Relaxed structures from a DFT study of N2 adsorbed on Mo(110) precovered with 10.7 F per nm²

They can include metastable forms and reference structures, such as a clean host or a free molecule. Learned potentials proposed many of the starting structures, and made any amorphous part.

A slab (F12Mo64N2), relaxed in rev-vdW-DF2 with the first 32 atoms held:
78
Lattice="10.9074 0 0 -3.6358 10.2836 0 0 0 22.5" pbc="T T F"
Mo 0 0 6
Mo 2.727 0 6
Mo 5.454 0 6
Mo 8.181 0 6
Mo -0.909 2.571 6
Mo 1.818 2.571 6
Mo 4.545 2.571 6
Mo 7.272 2.571 6
Mo -1.818 5.142 6
Mo 0.909 5.142 6
Mo 3.636 5.142 6
Mo 6.363 5.142 6
Mo -2.727 7.713 6
Mo 0 7.713 6
Mo 2.727 7.713 6
Mo 5.454 7.713 6
Mo 0.909 1.285 8.226
Mo 3.636 1.285 8.226
Mo 6.363 1.285 8.226
Mo 9.089 1.285 8.226
Mo 0 3.856 8.226
Mo 2.727 3.856 8.226
Mo 5.454 3.856 8.226
Mo 8.181 3.856 8.226
Mo -0.909 6.427 8.226
Mo 1.818 6.427 8.226
Mo 4.545 6.427 8.226
Mo 7.272 6.427 8.226
Mo -1.818 8.998 8.226
Mo 0.909 8.998 8.226
Mo 3.636 8.998 8.226
Mo 6.363 8.998 8.226
Mo 1.8 2.569 10.441
Mo 4.534 2.568 10.435
Mo 7.274 2.556 10.447
Mo 0.913 5.144 10.438
Mo 6.369 5.142 10.412
Mo -0.003 7.715 10.437
Mo 5.446 7.704 10.442
Mo -0.949 10.265 10.384
Mo 4.545 10.272 10.421
Mo -0.897 2.558 10.546
Mo -1.784 5.132 10.525
Mo 3.664 5.13 10.499
Mo -2.715 7.702 10.543
Mo 2.768 7.686 10.495
Mo 1.816 10.272 10.454
Mo 7.26 10.279 10.564
Mo 3.6 1.329 12.535
Mo 0.853 9.056 12.508
Mo 6.42 1.19 12.595
Mo 2.757 3.924 12.639
Mo 7.214 6.398 12.596
Mo 1.78 6.477 12.592
Mo 3.665 8.953 12.639
Mo 6.267 9.03 12.623
Mo 1.027 1.305 12.708
Mo 8.951 1.254 12.744
Mo 8.179 3.845 12.665
Mo 5.621 3.869 12.653
Mo 0.199 3.891 12.754
Mo -0.731 6.425 12.785
Mo 4.674 6.37 12.758
Mo -1.616 9.078 12.779
N 5.188 2.18 13.917
N 4.04 2.843 13.902
F 7.422 7.981 14.006
F 2 8.159 14.03
F 8.355 5.448 14.074
F 2.952 5.564 14.086
F 4.557 7.885 14.248
F 1.501 0.041 14.336
F 9.687 0.074 14.268
F 0.434 2.499 14.289
F 8.763 2.689 14.275
F 5.556 5.22 14.323
F -0.968 7.782 14.336
F -0.06 5.156 14.366

A slab (F12Mo64N2), relaxed in rev-vdW-DF2 with the first 32 atoms held:
78
Lattice="10.9074 0 0 -3.6358 10.2836 0 0 0 22.5" pbc="T T F"
Mo 0 0 6
Mo 2.727 0 6
Mo 5.454 0 6
Mo 8.181 0 6
Mo -0.909 2.571 6
Mo 1.818 2.571 6
Mo 4.545 2.571 6
Mo 7.272 2.571 6
Mo -1.818 5.142 6
Mo 0.909 5.142 6
Mo 3.636 5.142 6
Mo 6.363 5.142 6
Mo -2.727 7.713 6
Mo 0 7.713 6
Mo 2.727 7.713 6
Mo 5.454 7.713 6
Mo 0.909 1.285 8.226
Mo 3.636 1.285 8.226
Mo 6.363 1.285 8.226
Mo 9.089 1.285 8.226
Mo 0 3.856 8.226
Mo 2.727 3.856 8.226
Mo 5.454 3.856 8.226
Mo 8.181 3.856 8.226
Mo -0.909 6.427 8.226
Mo 1.818 6.427 8.226
Mo 4.545 6.427 8.226
Mo 7.272 6.427 8.226
Mo -1.818 8.998 8.226
Mo 0.909 8.998 8.226
Mo 3.636 8.998 8.226
Mo 6.363 8.998 8.226
Mo 4.53 2.555 10.383
Mo 9.985 2.56 10.433
Mo 6.378 5.138 10.44
Mo 9.082 5.141 10.44
Mo -2.729 7.723 10.406
Mo 7.257 10.278 10.428
Mo 5.456 0.004 10.452
Mo 1.812 2.557 10.496
Mo 7.292 2.56 10.506
Mo 0.916 5.123 10.532
Mo 3.621 5.11 10.47
Mo 0.037 7.698 10.512
Mo 2.72 7.698 10.457
Mo 5.479 7.701 10.513
Mo -0.885 10.265 10.504
Mo 4.578 10.254 10.514
Mo 6.303 1.296 12.532
Mo 0.862 1.324 12.587
Mo 3.763 1.299 12.648
Mo -0.044 3.892 12.607
Mo 5.421 3.858 12.579
Mo -0.897 6.457 12.613
Mo 4.55 6.489 12.639
Mo -1.87 9.038 12.588
Mo 3.613 9.011 12.591
Mo 2.911 3.791 12.695
Mo 8.213 3.795 12.667
Mo 7.453 6.431 12.659
Mo 9.242 1.291 12.78
Mo 2.008 6.43 12.815
Mo 1.087 8.905 12.784
Mo 6.535 9.02 12.793
N 5.776 5.4 13.894
F 2.103 0.397 14.004
F 7.438 0.367 14.022
F 1.147 2.896 14.046
N 6.974 4.854 13.988
F 0.1 5.419 14.109
F -0.743 8.072 14.067
F 4.797 8.108 14.069
F 4.638 0.192 14.236
F 8.87 2.641 14.332
F 2.654 5.065 14.321
F 7.359 7.761 14.314
F 9.974 0.081 14.371
F 1.77 7.725 14.415

A slab (F12Mo64N2), relaxed in rev-vdW-DF2 with the first 32 atoms held:
78
Lattice="10.9074 0 0 -3.6358 10.2836 0 0 0 22.5" pbc="T T F"
Mo 0 0 6
Mo 2.727 0 6
Mo 5.454 0 6
Mo 8.181 0 6
Mo -0.909 2.571 6
Mo 1.818 2.571 6
Mo 4.545 2.571 6
Mo 7.272 2.571 6
Mo -1.818 5.142 6
Mo 0.909 5.142 6
Mo 3.636 5.142 6
Mo 6.363 5.142 6
Mo -2.727 7.713 6
Mo 0 7.713 6
Mo 2.727 7.713 6
Mo 5.454 7.713 6
Mo 0.909 1.285 8.226
Mo 3.636 1.285 8.226
Mo 6.363 1.285 8.226
Mo 9.089 1.285 8.226
Mo 0 3.856 8.226
Mo 2.727 3.856 8.226
Mo 5.454 3.856 8.226
Mo 8.181 3.856 8.226
Mo -0.909 6.427 8.226
Mo 1.818 6.427 8.226
Mo 4.545 6.427 8.226
Mo 7.272 6.427 8.226
Mo -1.818 8.998 8.226
Mo 0.909 8.998 8.226
Mo 3.636 8.998 8.226
Mo 6.363 8.998 8.226
Mo 5.447 0.01 10.422
Mo 4.515 2.573 10.402
Mo 9.995 2.557 10.44
Mo 6.363 5.14 10.442
Mo 9.082 5.135 10.442
Mo -2.716 7.712 10.392
Mo 2.716 7.705 10.432
Mo 7.267 10.264 10.438
Mo 1.831 2.556 10.535
Mo 7.295 2.565 10.476
Mo 0.914 5.132 10.543
Mo 3.616 5.129 10.452
Mo 5.456 7.703 10.497
Mo -0.882 10.271 10.538
Mo 4.574 10.257 10.492
Mo 0.014 7.711 10.554
Mo 6.313 1.325 12.489
Mo 0.852 1.288 12.602
Mo -0.047 3.89 12.598
Mo 5.436 3.902 12.559
Mo 7.371 6.381 12.571
Mo 4.487 6.474 12.64
Mo 3.588 9.044 12.592
Mo 8.199 3.731 12.657
Mo -0.974 6.415 12.683
Mo -1.946 8.948 12.688
Mo 6.531 8.98 12.696
Mo 9.21 1.268 12.761
Mo 3.879 1.376 12.788
Mo 2.838 3.899 12.788
Mo 1.959 6.45 12.759
Mo 1.103 9.002 12.753
N 6.938 4.817 13.923
N 5.824 5.532 13.921
F 7.411 0.392 14.022
F 1.044 2.837 14.049
F 4.847 8.151 14.031
F 1.919 0.258 14.064
F -0.326 5.212 14.234
F -1.119 7.859 14.234
F 4.414 0.015 14.325
F 9.971 0.017 14.317
F 8.873 2.619 14.325
F 1.477 7.675 14.347
F 3.565 2.675 14.371
F 2.383 5.153 14.365

A slab (F12Mo64N2), relaxed in rev-vdW-DF2 with the first 32 atoms held:
78
Lattice="10.9074 0 0 -3.6358 10.2836 0 0 0 22.5" pbc="T T F"
Mo 0 0 6
Mo 2.727 0 6
Mo 5.454 0 6
Mo 8.181 0 6
Mo -0.909 2.571 6
Mo 1.818 2.571 6
Mo 4.545 2.571 6
Mo 7.272 2.571 6
Mo -1.818 5.142 6
Mo 0.909 5.142 6
Mo 3.636 5.142 6
Mo 6.363 5.142 6
Mo -2.727 7.713 6
Mo 0 7.713 6
Mo 2.727 7.713 6
Mo 5.454 7.713 6
Mo 0.909 1.285 8.226
Mo 3.636 1.285 8.226
Mo 6.363 1.285 8.226
Mo 9.089 1.285 8.226
Mo 0 3.856 8.226
Mo 2.727 3.856 8.226
Mo 5.454 3.856 8.226
Mo 8.181 3.856 8.226
Mo -0.909 6.427 8.226
Mo 1.818 6.427 8.226
Mo 4.545 6.427 8.226
Mo 7.272 6.427 8.226
Mo -1.818 8.998 8.226
Mo 0.909 8.998 8.226
Mo 3.636 8.998 8.226
Mo 6.363 8.998 8.226
Mo -1.801 5.13 10.418
Mo 3.653 5.13 10.418
Mo -3.619 10.271 10.418
Mo 1.835 10.272 10.416
Mo 2.741 0 10.48
Mo -0.903 2.558 10.479
Mo 1.83 2.563 10.485
Mo 4.55 2.557 10.48
Mo 7.283 2.563 10.485
Mo 0.923 5.141 10.479
Mo 6.378 5.141 10.479
Mo -2.721 7.699 10.479
Mo 0.011 7.705 10.485
Mo 2.733 7.699 10.478
Mo 5.466 7.704 10.485
Mo 4.56 10.283 10.478
Mo 0.916 1.24 12.641
Mo 6.375 1.241 12.636
Mo 0.018 3.844 12.637
Mo 5.471 3.843 12.638
Mo 2.772 3.864 12.641
Mo 8.226 3.862 12.641
Mo -0.899 6.383 12.641
Mo 4.555 6.382 12.64
Mo -1.799 8.986 12.639
Mo 0.954 9.002 12.636
Mo 3.652 8.987 12.633
Mo 6.409 9.004 12.64
Mo 3.861 1.126 12.673
Mo 9.313 1.129 12.669
Mo 2.04 6.269 12.669
Mo 7.494 6.27 12.669
F 2.144 0.41 14.135
F 7.614 0.423 14.136
F 1.293 2.942 14.059
F 6.744 2.942 14.062
F 3.964 2.982 14.135
F 9.412 2.963 14.136
F 0.344 5.565 14.136
F 5.799 5.565 14.135
F -0.525 8.087 14.062
F 2.139 8.108 14.136
F 4.925 8.086 14.058
F 7.593 8.104 14.135
N 4.826 0.451 15.985
N 5.478 0.008 16.754

A slab (F12Mo64), relaxed in rev-vdW-DF2 with the first 32 atoms held:
76
Lattice="10.9074 0 0 -3.6358 10.2836 0 0 0 22.5" pbc="T T F"
Mo 0 0 6
Mo 2.727 0 6
Mo 5.454 0 6
Mo 8.181 0 6
Mo -0.909 2.571 6
Mo 1.818 2.571 6
Mo 4.545 2.571 6
Mo 7.272 2.571 6
Mo -1.818 5.142 6
Mo 0.909 5.142 6
Mo 3.636 5.142 6
Mo 6.363 5.142 6
Mo -2.727 7.713 6
Mo 0 7.713 6
Mo 2.727 7.713 6
Mo 5.454 7.713 6
Mo 0.909 1.285 8.226
Mo 3.636 1.285 8.226
Mo 6.363 1.285 8.226
Mo 9.089 1.285 8.226
Mo 0 3.856 8.226
Mo 2.727 3.856 8.226
Mo 5.454 3.856 8.226
Mo 8.181 3.856 8.226
Mo -0.909 6.427 8.226
Mo 1.818 6.427 8.226
Mo 4.545 6.427 8.226
Mo 7.272 6.427 8.226
Mo -1.818 8.998 8.226
Mo 0.909 8.998 8.226
Mo 3.636 8.998 8.226
Mo 6.363 8.998 8.226
Mo 2.706 0.015 10.417
Mo 7.27 2.547 10.421
Mo 1.793 2.573 10.42
Mo 4.534 2.565 10.423
Mo 0.896 5.145 10.421
Mo 6.348 5.118 10.43
Mo -0.003 7.728 10.428
Mo 5.449 7.703 10.429
Mo 1.844 10.259 10.436
Mo 4.553 10.265 10.415
Mo -1.796 5.129 10.544
Mo 3.644 5.138 10.489
Mo -2.707 7.708 10.543
Mo 2.767 7.691 10.505
Mo -0.899 2.56 10.575
Mo -3.631 10.276 10.581
Mo 6.381 1.244 12.53
Mo 3.659 1.349 12.523
Mo 0.847 9.113 12.534
Mo 2.731 3.882 12.551
Mo 7.196 6.438 12.618
Mo 1.731 6.468 12.599
Mo 6.267 9.015 12.626
Mo 8.917 1.228 12.713
Mo 5.554 3.767 12.653
Mo 8.055 3.821 12.685
Mo 3.686 8.934 12.653
Mo 1.136 1.355 12.783
Mo 0.173 3.878 12.757
Mo 4.725 6.318 12.789
Mo -0.71 6.431 12.781
Mo -1.607 9.052 12.799
F 1.998 8.165 14.019
F 8.086 5.344 14.14
F 2.841 5.453 14.063
F 7.332 7.965 14.075
F 9.78 0.121 14.22
F 8.865 2.703 14.223
F 0.539 2.544 14.343
F 5.277 4.908 14.346
F 4.495 7.786 14.277
F 1.518 0.018 14.36
F -0.276 5.088 14.36
F -1.048 7.716 14.357
